Relaxed structures from a DFT study of Li in place of Al at the 180° domain wall on (11-20) in wurtzite AlN

They can include metastable forms and reference structures, such as a clean host or a free molecule. Learned potentials proposed many of the starting structures, and made any amorphous part.

The defect with the wall at one place (Al119LiN120, charge -2), relaxed in r2SCAN+rVV10:
240
Lattice="9.9454 0 0 0 10.7515 0 -0.0003 2.6871 23.3518" pbc="T T T"
N 2.792 2.967 0.814
Al 4.707 2.98 0.823
N 7.763 2.967 0.813
Al 9.679 2.981 0.821
N 0.305 4.745 0.814
Al 2.22 4.731 0.823
N 5.278 4.745 0.815
Al 7.193 4.731 0.822
N 2.792 8.342 0.816
N 7.763 8.342 0.816
Al 4.707 8.356 0.824
Al 9.679 8.357 0.824
N 0.305 10.12 0.811
Al 2.22 10.107 0.822
N 5.277 10.12 0.814
Al 7.192 10.107 0.822
N 2.8 0.275 2.344
Al 4.69 0.274 2.346
N 7.772 0.276 2.344
Al 9.663 0.275 2.341
N 0.313 2.061 2.342
Al 2.204 2.061 2.346
N 5.286 2.06 2.345
Al 7.177 2.061 2.345
Al 4.691 5.65 2.347
N 2.8 5.651 2.345
N 7.772 5.651 2.345
Al 9.664 5.651 2.345
N 0.314 7.436 2.345
Al 2.204 7.437 2.347
N 5.286 7.436 2.347
Al 7.177 7.437 2.348
N 2.794 2.959 3.892
Al 4.691 2.959 3.906
N 7.766 2.96 3.89
Al 9.665 2.961 3.902
N 0.307 4.753 3.89
Al 2.205 4.751 3.905
N 5.28 4.752 3.893
Al 7.178 4.751 3.905
N 2.794 8.334 3.893
Al 4.691 8.335 3.907
N 7.766 8.334 3.894
Al 9.665 8.337 3.905
N 0.307 10.128 3.881
Al 2.205 10.127 3.906
N 5.28 10.127 3.892
Al 7.177 10.127 3.905
N 0.307 2.063 5.435
N 5.28 2.063 5.443
N 2.794 5.648 5.444
N 7.766 5.648 5.444
N 0.306 7.438 5.441
N 5.281 7.438 5.446
N 2.796 11.023 5.441
N 7.764 11.024 5.44
Al 9.663 11.023 5.446
Al 2.205 2.061 5.457
Al 7.178 2.063 5.455
Al 4.692 5.647 5.458
Al 9.665 5.647 5.456
Al 2.204 7.441 5.459
Al 7.18 7.441 5.461
Al 4.691 11.021 5.46
N 2.794 2.958 6.993
Al 4.689 2.955 7.012
N 7.765 2.958 6.99
Al 9.664 2.952 7.008
N 0.307 4.744 6.986
Al 2.204 4.747 7.008
N 5.28 4.75 6.996
Al 7.178 4.747 7.008
N 2.793 8.334 6.995
Al 4.69 8.338 7.011
N 7.768 8.334 6.998
Al 9.669 8.342 7.014
N 0.305 10.13 6.962
Al 2.198 10.13 7.018
N 5.283 10.126 6.994
Al 7.181 10.129 7.015
N 0.314 2.063 8.535
N 5.284 2.059 8.545
N 7.768 5.647 8.545
N 2.802 5.651 8.541
N 0.309 7.408 8.53
N 5.288 7.434 8.545
N 2.803 11.024 8.542
N 7.773 11.028 8.543
Al 2.2 2.049 8.569
Al 7.177 2.054 8.565
Al 9.661 5.642 8.556
Al 4.69 5.653 8.564
Al 2.196 7.441 8.568
Al 7.179 7.439 8.571
Al 4.684 11.02 8.574
Al 9.676 11.011 8.573
N 0.319 10.057 9.978
N 2.798 2.975 10.069
Al 4.71 2.98 10.09
N 7.752 2.962 10.068
Al 9.686 2.97 10.101
Al 2.215 4.727 10.077
Al 7.197 4.718 10.083
N 0.308 4.752 10.068
N 5.279 4.751 10.08
N 2.796 8.333 10.076
N 7.761 8.332 10.088
Al 4.7 8.365 10.083
Al 9.69 8.362 10.077
Al 2.155 10.118 10.12
N 5.305 10.109 10.067
Al 7.221 10.118 10.111
Al 2.867 2.015 11.708
Al 7.926 2.021 11.729
N 4.814 2.086 11.716
N 9.776 2.155 11.716
N 2.327 5.646 11.713
N 7.301 5.645 11.717
Al 0.407 5.655 11.724
Al 5.386 5.669 11.722
Al 2.887 7.42 11.715
N 4.808 7.429 11.717
Al 7.879 7.414 11.723
N 9.786 7.415 11.715
Li 0.383 11.034 11.73
N 2.531 10.995 11.671
Al 5.306 11.04 11.717
N 7.253 11.037 11.739
Al 0.423 2.94 13.22
Al 5.404 2.958 13.234
Al 2.911 4.737 13.237
Al 7.898 4.734 13.241
Al 5.399 8.338 13.242
N 7.28 8.322 13.249
Al 0.415 8.358 13.24
Al 2.895 10.124 13.215
Al 7.917 10.125 13.236
N 2.323 2.962 13.256
N 7.286 2.961 13.262
N 4.804 4.751 13.253
N 9.784 4.755 13.271
N 2.317 8.32 13.254
N 4.806 10.105 13.282
N 9.739 10.055 13.364
Al 2.906 2.053 14.786
N 4.805 2.063 14.805
Al 7.889 2.055 14.791
N 9.782 2.063 14.815
Al 0.43 5.641 14.802
N 2.329 5.639 14.807
Al 5.4 5.646 14.794
N 7.295 5.643 14.804
Al 2.907 7.436 14.79
N 4.806 7.432 14.809
Al 7.895 7.438 14.787
N 9.786 7.413 14.819
Al 0.415 11.005 14.772
N 2.324 11.019 14.807
Al 5.398 11.018 14.794
N 7.283 11.027 14.817
Al 0.426 2.949 16.342
Al 5.399 2.953 16.339
Al 2.914 4.745 16.343
Al 7.888 4.748 16.341
Al 0.421 8.339 16.337
Al 5.399 8.336 16.34
Al 2.906 10.127 16.338
Al 7.895 10.13 16.337
N 2.325 2.956 16.36
N 7.296 2.959 16.361
N 4.811 4.747 16.359
N 9.784 4.742 16.367
N 2.322 8.332 16.358
N 7.297 8.335 16.355
N 4.805 10.123 16.366
N 9.787 10.129 16.388
Al 2.913 2.061 17.896
N 4.811 2.061 17.91
Al 7.886 2.06 17.896
N 9.783 2.062 17.916
Al 0.426 5.646 17.897
N 2.325 5.646 17.909
Al 5.4 5.645 17.895
N 7.297 5.647 17.908
Al 2.911 7.439 17.894
N 4.811 7.436 17.909
Al 7.887 7.44 17.892
N 9.784 7.436 17.912
Al 0.428 11.022 17.905
N 2.326 11.022 17.914
Al 5.399 11.019 17.897
N 7.296 11.022 17.912
Al 0.426 2.96 19.449
Al 5.399 2.958 19.447
Al 2.913 4.75 19.447
Al 7.886 4.75 19.447
Al 0.426 8.336 19.447
Al 5.399 8.334 19.447
Al 2.913 10.125 19.449
Al 7.886 10.126 19.448
N 2.325 2.958 19.461
N 7.297 2.958 19.461
N 4.811 4.751 19.46
N 9.783 4.752 19.462
N 2.324 8.333 19.46
N 7.297 8.333 19.459
N 4.811 10.126 19.463
N 9.783 10.127 19.471
Al 0.427 5.65 21.007
Al 5.4 5.649 21.006
N 2.318 5.65 21.007
N 7.291 5.65 21.007
Al 2.914 7.436 21.006
N 4.805 7.434 21.008
Al 7.887 7.436 21.006
N 9.777 7.435 21.009
Al 0.428 11.025 21.011
N 2.319 11.026 21.01
Al 5.401 11.024 21.008
N 7.291 11.026 21.009
Al 2.914 12.812 21.007
N 4.805 12.81 21.008
Al 7.886 12.812 21.007
N 9.777 12.811 21.009
Al 0.412 2.98 22.53
N 2.328 2.966 22.538
Al 5.384 2.979 22.53
N 7.299 2.966 22.538
Al 2.898 4.73 22.53
N 4.814 4.744 22.538
Al 7.87 4.73 22.529
N 9.786 4.744 22.538
N 2.327 8.341 22.538
N 7.3 8.341 22.538
Al 0.412 8.356 22.53
Al 5.384 8.355 22.53
Al 2.899 10.105 22.532
N 4.814 10.119 22.54
Al 7.871 10.106 22.531
N 9.786 10.119 22.542

The defect with the wall at one place (Al119LiN120, charge -2), relaxed in r2SCAN+rVV10:
240
Lattice="9.9454 0 0 0 10.7515 0 -0.0003 2.6871 23.3518" pbc="T T T"
N 2.8 2.967 0.816
Al 4.715 2.98 0.824
N 7.772 2.967 0.816
Al 9.688 2.981 0.824
N 0.314 4.745 0.816
Al 2.229 4.731 0.825
N 5.286 4.745 0.816
Al 7.202 4.731 0.824
N 2.8 8.342 0.818
N 7.772 8.342 0.818
Al 4.716 8.356 0.825
Al 9.688 8.357 0.826
N 0.314 10.12 0.814
Al 2.229 10.106 0.825
N 5.286 10.12 0.815
Al 7.201 10.106 0.824
N 2.809 0.275 2.346
Al 4.699 0.273 2.347
N 7.781 0.275 2.345
Al 9.672 0.274 2.344
N 0.322 2.061 2.344
Al 2.213 2.061 2.348
N 5.295 2.06 2.347
Al 7.186 2.061 2.348
Al 4.7 5.649 2.349
N 2.809 5.651 2.348
N 7.781 5.651 2.347
Al 9.673 5.65 2.348
N 0.323 7.436 2.347
Al 2.213 7.437 2.35
N 5.295 7.435 2.348
Al 7.186 7.437 2.349
N 2.803 2.959 3.894
Al 4.7 2.959 3.908
N 7.775 2.959 3.893
Al 9.673 2.96 3.905
N 0.317 4.752 3.892
Al 2.214 4.751 3.908
N 5.289 4.751 3.895
Al 7.187 4.75 3.907
N 2.803 8.334 3.896
Al 4.701 8.335 3.909
N 7.776 8.334 3.895
Al 9.674 8.336 3.908
N 0.316 10.127 3.884
Al 2.213 10.127 3.907
N 5.289 10.126 3.892
Al 7.186 10.126 3.906
N 0.316 2.063 5.438
N 5.289 2.062 5.445
N 2.803 5.647 5.447
N 7.774 5.646 5.446
N 0.316 7.437 5.444
N 5.289 7.437 5.447
N 2.804 11.022 5.443
N 7.773 11.023 5.441
Al 9.672 11.023 5.45
Al 2.214 2.061 5.459
Al 7.187 2.061 5.459
Al 4.7 5.646 5.46
Al 9.674 5.646 5.458
Al 2.212 7.441 5.463
Al 7.189 7.44 5.462
Al 4.701 11.02 5.458
Al 9.674 2.95 7.013
N 2.804 2.959 6.994
Al 4.7 2.953 7.016
N 7.774 2.956 6.995
N 0.315 4.742 6.988
Al 2.212 4.748 7.014
N 5.288 4.747 6.996
Al 7.186 4.745 7.012
N 2.803 8.335 7
Al 4.701 8.336 7.015
N 7.778 8.333 6.998
Al 9.679 8.34 7.019
N 0.313 10.129 6.967
Al 2.205 10.13 7.018
N 5.295 10.123 6.989
Al 7.193 10.128 7.018
N 0.318 2.063 8.54
N 7.771 5.639 8.547
N 0.314 7.413 8.536
N 5.294 7.432 8.546
N 2.817 11.027 8.538
N 7.776 11.02 8.548
Al 2.211 2.055 8.563
N 5.295 2.063 8.55
Al 7.194 2.053 8.569
N 2.805 5.643 8.55
Al 4.7 5.646 8.561
Al 9.67 5.641 8.553
Al 2.205 7.439 8.569
Al 7.193 7.436 8.565
Al 4.702 11.018 8.561
Al 9.685 11.006 8.583
N 0.361 10.055 9.991
Al 9.676 2.941 10.135
N 2.814 2.962 10.093
Al 4.696 2.958 10.121
N 7.777 2.962 10.099
Al 2.201 4.734 10.114
Al 7.189 4.737 10.117
N 0.315 4.756 10.084
N 5.296 4.751 10.101
N 2.82 8.323 10.106
Al 4.7 8.338 10.113
N 7.783 8.32 10.101
Al 9.685 8.358 10.115
Al 2.183 10.125 10.119
N 5.294 10.105 10.073
Al 7.206 10.124 10.14
Al 2.174 2.022 11.625
Al 7.234 2.014 11.647
N 5.286 2.085 11.639
N 0.323 2.155 11.639
N 2.799 5.645 11.638
N 7.772 5.646 11.641
Al 4.714 5.669 11.633
Al 9.693 5.655 11.631
N 0.314 7.415 11.64
Al 2.221 7.414 11.632
N 5.291 7.429 11.638
Al 7.213 7.42 11.64
N 2.846 11.037 11.616
Al 4.792 11.04 11.638
Li 9.718 11.034 11.625
N 7.571 10.995 11.684
Al 2.879 10.117 13.244
Al 7.945 10.117 13.235
Al 0.414 2.97 13.254
N 2.348 2.962 13.286
Al 5.39 2.98 13.265
N 7.302 2.974 13.285
Al 2.903 4.717 13.271
Al 7.884 4.727 13.278
N 4.821 4.751 13.275
N 9.792 4.752 13.287
N 2.339 8.332 13.267
N 7.304 8.333 13.278
Al 0.41 8.362 13.278
Al 5.4 8.365 13.272
N 4.794 10.109 13.288
N 9.78 10.057 13.377
Al 7.9 2.048 14.786
Al 2.922 2.054 14.789
N 4.815 2.058 14.809
N 9.786 2.063 14.82
Al 0.439 5.641 14.799
N 2.332 5.647 14.81
Al 5.41 5.652 14.791
N 7.297 5.651 14.814
Al 2.92 7.439 14.784
N 4.812 7.434 14.81
Al 7.904 7.44 14.787
N 9.79 7.408 14.826
Al 0.424 11.011 14.782
N 2.327 11.027 14.812
Al 5.416 11.019 14.781
N 7.296 11.024 14.813
Al 0.435 2.952 16.347
Al 5.411 2.955 16.343
Al 2.922 4.746 16.346
Al 7.896 4.747 16.347
Al 0.43 8.341 16.341
Al 5.41 8.338 16.344
Al 2.918 10.128 16.34
Al 7.902 10.129 16.337
N 2.335 2.957 16.365
N 7.306 2.958 16.362
N 4.82 4.749 16.359
N 9.793 4.744 16.368
N 2.332 8.334 16.357
N 7.306 8.334 16.36
N 4.817 10.126 16.361
N 9.794 10.13 16.393
Al 2.922 2.062 17.899
N 4.82 2.062 17.911
Al 7.895 2.061 17.897
N 9.793 2.063 17.919
Al 0.435 5.646 17.899
N 2.334 5.647 17.91
Al 5.408 5.646 17.896
N 7.306 5.647 17.911
Al 2.92 7.441 17.894
N 4.819 7.438 17.909
Al 7.896 7.44 17.896
N 9.793 7.437 17.914
Al 0.437 11.023 17.909
N 2.336 11.023 17.915
Al 5.409 11.02 17.895
N 7.304 11.022 17.913
Al 5.409 2.959 19.449
Al 2.922 4.75 19.449
Al 7.895 4.75 19.45
Al 5.408 8.335 19.448
Al 7.895 10.126 19.449
Al 0.435 2.96 19.452
N 2.334 2.959 19.464
N 7.306 2.958 19.463
N 4.82 4.751 19.461
N 9.792 4.752 19.465
Al 0.435 8.336 19.45
N 2.333 8.334 19.462
N 7.306 8.333 19.462
Al 2.923 10.126 19.45
N 4.82 10.126 19.463
N 9.792 10.127 19.474
Al 5.409 5.649 21.008
Al 0.436 5.65 21.009
N 2.328 5.651 21.009
N 7.3 5.65 21.009
Al 2.923 7.437 21.008
N 4.814 7.435 21.009
Al 7.896 7.437 21.008
N 9.786 7.435 21.011
Al 0.437 11.025 21.014
N 2.328 11.026 21.012
Al 5.409 11.024 21.009
N 7.3 11.026 21.011
Al 2.923 12.812 21.009
N 4.814 12.811 21.009
Al 7.895 12.812 21.009
N 9.786 12.812 21.012
Al 0.421 2.98 22.532
N 2.337 2.966 22.541
Al 5.393 2.979 22.532
N 7.308 2.966 22.54
Al 2.907 4.73 22.532
N 4.822 4.744 22.54
Al 7.88 4.73 22.532
N 9.795 4.744 22.54
N 2.336 8.341 22.54
N 7.308 8.341 22.54
Al 0.421 8.356 22.533
Al 5.393 8.355 22.532
Al 2.908 10.106 22.534
N 4.822 10.119 22.541
Al 7.88 10.106 22.533
N 9.795 10.119 22.544

The defect with the wall at one place (Al119LiN120, charge -2), relaxed in r2SCAN+rVV10:
240
Lattice="9.9454 0 0 0 10.7515 0 -0.0003 2.6871 23.3518" pbc="T T T"
N 2.8 2.967 0.817
Al 4.715 2.98 0.825
N 7.772 2.967 0.816
Al 9.688 2.981 0.824
N 0.314 4.745 0.816
Al 2.229 4.731 0.825
N 5.286 4.744 0.817
Al 7.201 4.731 0.825
N 2.8 8.342 0.819
N 7.772 8.343 0.818
Al 4.715 8.356 0.826
Al 9.688 8.356 0.826
N 0.314 10.12 0.814
Al 2.229 10.107 0.825
N 5.286 10.12 0.816
Al 7.201 10.107 0.824
N 2.81 0.275 2.347
Al 4.7 0.273 2.348
N 7.782 0.275 2.345
Al 9.673 0.274 2.345
N 0.323 2.061 2.345
Al 2.214 2.061 2.349
N 5.296 2.06 2.347
Al 7.187 2.061 2.348
Al 4.7 5.649 2.349
N 2.81 5.651 2.348
N 7.782 5.651 2.347
Al 9.674 5.65 2.348
N 0.323 7.435 2.347
N 5.296 7.435 2.348
Al 7.187 7.437 2.35
Al 2.214 7.437 2.351
N 2.805 2.959 3.894
Al 4.703 2.958 3.909
N 7.777 2.959 3.893
Al 9.676 2.96 3.906
N 0.319 4.752 3.892
Al 2.216 4.75 3.909
N 5.291 4.751 3.895
Al 7.189 4.75 3.908
N 2.805 8.334 3.897
Al 4.703 8.335 3.909
N 7.778 8.334 3.895
Al 9.676 8.336 3.909
N 0.319 10.127 3.884
Al 2.216 10.127 3.909
N 5.291 10.126 3.892
Al 7.189 10.126 3.906
N 0.32 2.063 5.439
N 5.293 2.061 5.445
N 2.806 5.647 5.447
N 7.778 5.646 5.446
N 0.319 7.437 5.444
N 5.293 7.437 5.447
N 2.808 11.022 5.445
N 7.777 11.023 5.439
Al 2.218 2.061 5.46
Al 7.191 2.061 5.459
Al 4.703 5.645 5.461
Al 9.677 5.646 5.459
Al 2.216 7.44 5.463
Al 7.192 7.439 5.461
Al 4.704 11.02 5.46
Al 9.676 11.023 5.45
Al 9.679 2.95 7.014
N 2.81 2.958 6.995
Al 4.706 2.953 7.016
N 7.78 2.957 6.994
N 0.32 4.742 6.989
Al 2.217 4.747 7.014
N 5.293 4.747 6.997
Al 7.191 4.745 7.011
N 2.807 8.334 7.001
Al 4.704 8.335 7.015
N 7.782 8.333 6.996
Al 9.684 8.34 7.018
N 0.319 10.129 6.967
Al 2.21 10.13 7.021
N 5.299 10.123 6.991
Al 7.198 10.127 7.014
N 0.325 2.062 8.542
N 5.305 2.061 8.549
N 7.776 5.642 8.546
N 0.318 7.412 8.535
N 5.299 7.431 8.545
N 2.825 11.027 8.542
N 7.783 11.021 8.541
Al 2.219 2.055 8.569
Al 7.204 2.054 8.57
N 2.81 5.643 8.55
Al 4.705 5.645 8.564
Al 9.676 5.64 8.556
Al 2.21 7.439 8.571
Al 7.198 7.438 8.566
Al 4.711 11.017 8.565
Al 9.691 11.004 8.585
N 0.368 10.054 9.991
Al 9.691 2.938 10.136
N 2.823 2.957 10.096
Al 4.709 2.955 10.113
N 7.782 2.962 10.1
Al 2.21 4.736 10.11
Al 7.198 4.741 10.111
N 0.318 4.761 10.089
N 5.298 4.754 10.104
N 2.822 8.317 10.108
Al 4.708 8.335 10.109
N 7.781 8.319 10.103
Al 9.691 8.355 10.108
Al 2.191 10.125 10.117
N 5.294 10.111 10.086
Al 7.218 10.134 10.133
Al 2.186 2.044 11.666
Al 7.212 2.027 11.663
N 5.297 2.079 11.657
N 0.367 2.175 11.657
N 2.808 5.64 11.659
Al 4.7 5.648 11.663
N 7.785 5.644 11.658
Al 9.68 5.64 11.663
N 0.323 7.42 11.66
Al 2.21 7.435 11.663
N 5.304 7.428 11.657
Al 7.197 7.436 11.663
N 2.839 11.019 11.659
Al 4.742 11.021 11.665
N 7.655 11.02 11.655
Li 9.676 11.021 11.664
N 2.818 2.971 13.201
Al 4.721 2.979 13.177
N 7.768 2.966 13.202
Al 9.696 2.958 13.161
Al 2.212 4.717 13.181
N 5.291 4.748 13.193
Al 7.208 4.722 13.183
N 0.301 4.752 13.214
N 2.816 8.333 13.185
N 7.759 8.325 13.201
Al 4.72 8.358 13.181
Al 9.685 8.371 13.183
Al 2.179 10.102 13.17
N 5.286 10.107 13.214
Al 7.235 10.118 13.165
N 0.334 10.051 13.3
Al 2.911 2.044 14.818
Al 7.885 2.035 14.816
N 4.83 2.057 14.829
N 9.791 2.054 14.838
N 7.298 5.648 14.834
Al 0.412 5.665 14.829
N 2.331 5.654 14.829
Al 5.388 5.665 14.82
Al 2.898 7.422 14.81
N 4.816 7.426 14.832
Al 7.874 7.413 14.821
N 9.774 7.41 14.842
Al 0.418 11.028 14.815
N 2.352 11.045 14.837
Al 5.391 11.036 14.818
N 7.301 11.029 14.841
Al 0.433 2.955 16.341
Al 5.41 2.958 16.341
Al 2.918 4.749 16.341
Al 7.894 4.743 16.343
Al 0.427 8.345 16.329
Al 5.404 8.338 16.341
Al 2.918 10.13 16.336
Al 7.895 10.125 16.344
N 2.326 2.966 16.364
N 7.298 2.961 16.365
N 4.809 4.745 16.362
N 9.783 4.741 16.371
N 2.321 8.34 16.356
N 7.293 8.337 16.364
N 4.81 10.121 16.369
N 9.779 10.126 16.389
Al 2.917 2.063 17.899
N 4.815 2.063 17.912
Al 7.892 2.061 17.9
N 9.789 2.064 17.918
Al 0.43 5.649 17.9
N 2.329 5.648 17.91
Al 5.403 5.647 17.899
N 7.301 5.646 17.911
Al 2.913 7.442 17.895
N 4.812 7.438 17.911
Al 7.892 7.439 17.898
N 9.789 7.44 17.911
Al 0.432 11.023 17.908
N 2.33 11.023 17.916
Al 5.403 11.022 17.901
N 7.299 11.023 17.917
Al 5.404 2.959 19.449
Al 2.917 4.752 19.449
Al 7.89 4.751 19.45
Al 0.43 8.336 19.448
Al 5.403 8.335 19.449
Al 0.432 2.961 19.451
N 2.33 2.96 19.463
N 7.302 2.959 19.463
N 4.816 4.752 19.462
N 9.788 4.753 19.464
N 2.329 8.335 19.462
N 7.302 8.334 19.463
Al 2.918 10.127 19.451
N 4.815 10.127 19.466
Al 7.891 10.127 19.452
N 9.788 10.127 19.472
Al 5.406 5.649 21.009
Al 0.433 5.65 21.009
N 2.325 5.651 21.01
N 7.297 5.651 21.01
Al 2.919 7.437 21.008
N 4.811 7.435 21.01
Al 7.893 7.437 21.009
N 9.784 7.436 21.011
Al 0.434 11.026 21.013
N 2.325 11.027 21.013
Al 5.406 11.025 21.011
N 7.297 11.026 21.013
Al 2.92 12.813 21.009
N 4.811 12.811 21.01
Al 7.893 12.812 21.009
N 9.784 12.812 21.012
Al 0.42 2.98 22.532
N 2.335 2.967 22.541
Al 5.391 2.98 22.532
N 7.306 2.967 22.54
Al 2.906 4.731 22.532
N 4.821 4.744 22.54
Al 7.878 4.73 22.532
N 9.793 4.744 22.54
N 2.334 8.342 22.54
N 7.307 8.342 22.541
Al 0.419 8.356 22.533
Al 5.391 8.355 22.533
Al 2.906 10.106 22.534
N 4.821 10.119 22.542
Al 7.878 10.106 22.534
N 9.793 10.119 22.543

The defect with the wall at one place (Al119LiN120, charge -2), relaxed in r2SCAN+rVV10:
240
Lattice="9.9454 0 0 0 10.7515 0 -0.0003 2.6871 23.3518" pbc="T T T"
N 2.798 2.967 0.816
Al 4.713 2.98 0.825
N 7.771 2.968 0.816
Al 9.686 2.981 0.824
N 0.312 4.745 0.816
Al 2.227 4.732 0.825
N 5.284 4.744 0.817
Al 7.199 4.731 0.825
N 2.798 8.343 0.818
N 7.77 8.343 0.818
Al 4.713 8.355 0.826
Al 9.686 8.356 0.826
N 0.312 10.12 0.814
Al 2.227 10.107 0.825
N 5.284 10.12 0.816
Al 7.199 10.107 0.824
N 2.809 0.276 2.346
Al 4.699 0.273 2.348
N 7.781 0.276 2.345
Al 9.672 0.275 2.345
N 0.323 2.061 2.345
Al 2.213 2.061 2.349
N 5.295 2.06 2.347
Al 7.186 2.061 2.348
Al 4.7 5.649 2.349
N 2.809 5.651 2.348
N 7.782 5.651 2.347
Al 9.673 5.65 2.348
N 0.323 7.436 2.347
N 5.295 7.435 2.348
Al 7.186 7.437 2.35
Al 2.213 7.438 2.35
N 2.806 2.959 3.894
Al 4.703 2.959 3.909
N 7.778 2.959 3.893
Al 9.676 2.961 3.906
N 0.319 4.753 3.892
Al 2.217 4.751 3.909
N 5.292 4.751 3.895
Al 7.19 4.751 3.908
N 2.806 8.334 3.897
Al 4.703 8.335 3.909
N 7.778 8.334 3.895
Al 9.677 8.337 3.909
N 0.319 10.128 3.885
Al 2.216 10.127 3.909
N 5.292 10.126 3.892
Al 7.189 10.126 3.906
N 0.322 2.064 5.439
N 5.295 2.062 5.445
N 2.808 5.648 5.447
N 7.78 5.646 5.446
N 0.321 7.437 5.444
N 5.294 7.437 5.447
N 2.81 11.022 5.445
N 7.779 11.023 5.439
Al 2.219 2.061 5.46
Al 7.193 2.062 5.459
Al 4.705 5.646 5.461
Al 9.679 5.647 5.459
Al 2.217 7.441 5.464
Al 7.194 7.44 5.462
Al 4.706 11.02 5.46
Al 9.677 11.023 5.451
N 2.812 2.959 6.995
Al 4.708 2.954 7.016
N 7.783 2.957 6.994
Al 9.682 2.951 7.014
N 0.323 4.743 6.989
Al 2.22 4.748 7.014
N 5.296 4.747 6.997
Al 7.194 4.746 7.012
N 2.81 8.335 7.002
Al 4.707 8.336 7.016
N 7.785 8.334 6.996
Al 9.686 8.341 7.019
N 0.321 10.13 6.968
Al 2.213 10.13 7.022
N 5.302 10.123 6.991
Al 7.201 10.128 7.015
N 0.328 2.063 8.542
N 5.308 2.062 8.549
N 7.78 5.642 8.546
N 0.322 7.414 8.536
N 5.303 7.432 8.546
N 2.829 11.028 8.543
N 7.787 11.021 8.541
Al 2.222 2.056 8.568
Al 7.208 2.055 8.569
N 2.814 5.644 8.55
Al 4.709 5.646 8.563
Al 9.68 5.642 8.556
Al 2.214 7.44 8.572
Al 7.202 7.439 8.566
Al 4.714 11.018 8.564
Al 9.695 11.005 8.585
N 0.372 10.056 9.993
Al 9.696 2.94 10.137
N 2.828 2.959 10.094
Al 4.714 2.956 10.115
N 7.787 2.963 10.1
Al 2.216 4.737 10.112
Al 7.204 4.743 10.113
N 0.323 4.762 10.088
N 5.304 4.754 10.103
N 2.828 8.318 10.109
Al 4.715 8.334 10.112
N 7.787 8.321 10.102
Al 9.697 8.357 10.112
Al 2.195 10.127 10.121
N 5.299 10.11 10.083
Al 7.222 10.135 10.135
Al 2.194 2.047 11.658
Al 7.22 2.032 11.659
N 5.297 2.086 11.661
N 0.37 2.182 11.661
N 2.812 5.636 11.661
Al 4.71 5.646 11.658
N 7.787 5.64 11.662
Al 9.69 5.639 11.659
N 0.327 7.425 11.662
Al 2.22 7.437 11.659
N 5.307 7.432 11.662
Al 7.209 7.44 11.659
N 2.845 11.017 11.662
Al 4.756 11.019 11.658
N 7.646 11.018 11.663
Li 9.689 11.015 11.661
Al 9.689 2.942 13.186
N 2.827 2.963 13.226
Al 4.706 2.958 13.209
N 7.788 2.966 13.22
Al 2.209 4.736 13.213
N 5.304 4.75 13.214
Al 7.196 4.74 13.212
N 0.323 4.757 13.231
N 2.828 8.322 13.211
Al 4.707 8.336 13.214
N 7.788 8.324 13.218
Al 9.69 8.357 13.216
Al 2.192 10.125 13.207
N 5.3 10.105 13.235
Al 7.212 10.131 13.19
N 0.375 10.05 13.336
Al 2.221 2.036 14.725
Al 7.214 2.036 14.726
N 5.298 2.054 14.747
N 2.803 5.654 14.747
Al 4.715 5.666 14.73
Al 9.681 5.658 14.739
Al 2.215 7.419 14.723
Al 7.207 7.418 14.731
Al 4.723 11.04 14.729
Al 9.693 11.024 14.712
N 0.308 2.053 14.758
N 7.763 5.648 14.756
N 0.305 7.404 14.765
N 5.291 7.424 14.753
N 2.823 11.041 14.751
N 7.766 11.025 14.76
Al 0.41 2.971 16.371
N 2.326 2.968 16.383
Al 5.39 2.973 16.367
N 7.301 2.963 16.386
Al 2.899 4.728 16.368
N 4.816 4.738 16.381
Al 7.87 4.725 16.376
N 9.781 4.734 16.39
N 2.327 8.347 16.376
N 7.301 8.342 16.384
Al 0.408 8.363 16.362
Al 5.389 8.355 16.37
Al 2.899 10.112 16.363
N 4.816 10.115 16.388
Al 7.875 10.11 16.375
N 9.776 10.121 16.408
Al 2.913 2.061 17.893
Al 0.427 5.65 17.893
Al 5.399 5.648 17.894
N 2.319 5.651 17.909
N 7.29 5.651 17.915
Al 2.911 7.44 17.888
N 4.803 7.434 17.911
Al 7.89 7.437 17.895
N 9.78 7.435 17.913
Al 0.426 11.024 17.901
N 2.319 11.027 17.914
Al 5.399 11.023 17.897
N 7.287 11.027 17.921
N 4.804 12.81 17.912
Al 7.888 12.809 17.897
N 9.778 12.811 17.92
Al 5.399 2.959 19.45
Al 2.912 4.751 19.449
Al 0.426 8.336 19.449
Al 5.399 8.335 19.45
Al 0.427 2.961 19.452
N 2.325 2.959 19.462
N 7.296 2.958 19.464
Al 7.886 4.75 19.452
N 4.81 4.752 19.461
N 9.784 4.753 19.463
N 2.324 8.333 19.46
N 7.297 8.333 19.462
Al 2.912 10.126 19.45
N 4.81 10.127 19.465
Al 7.886 10.126 19.453
N 9.783 10.128 19.472
Al 0.429 5.65 21.008
Al 5.402 5.649 21.007
N 2.321 5.651 21.009
N 7.293 5.651 21.01
Al 2.915 7.438 21.006
N 4.807 7.435 21.009
Al 7.889 7.437 21.008
N 9.779 7.435 21.01
Al 0.43 11.025 21.012
N 2.321 11.027 21.011
Al 5.402 11.024 21.009
N 7.293 11.026 21.013
Al 2.916 12.813 21.008
N 4.807 12.811 21.009
Al 7.888 12.812 21.009
N 9.779 12.812 21.012
Al 0.417 2.98 22.532
N 2.332 2.967 22.54
Al 5.388 2.979 22.532
N 7.303 2.967 22.54
Al 2.902 4.731 22.532
N 4.817 4.744 22.54
Al 7.875 4.731 22.532
N 9.79 4.744 22.54
N 2.332 8.342 22.54
N 7.304 8.342 22.541
Al 0.416 8.356 22.532
Al 5.388 8.355 22.532
Al 2.902 10.106 22.534
N 4.817 10.119 22.542
Al 7.875 10.106 22.534
N 9.79 10.119 22.543
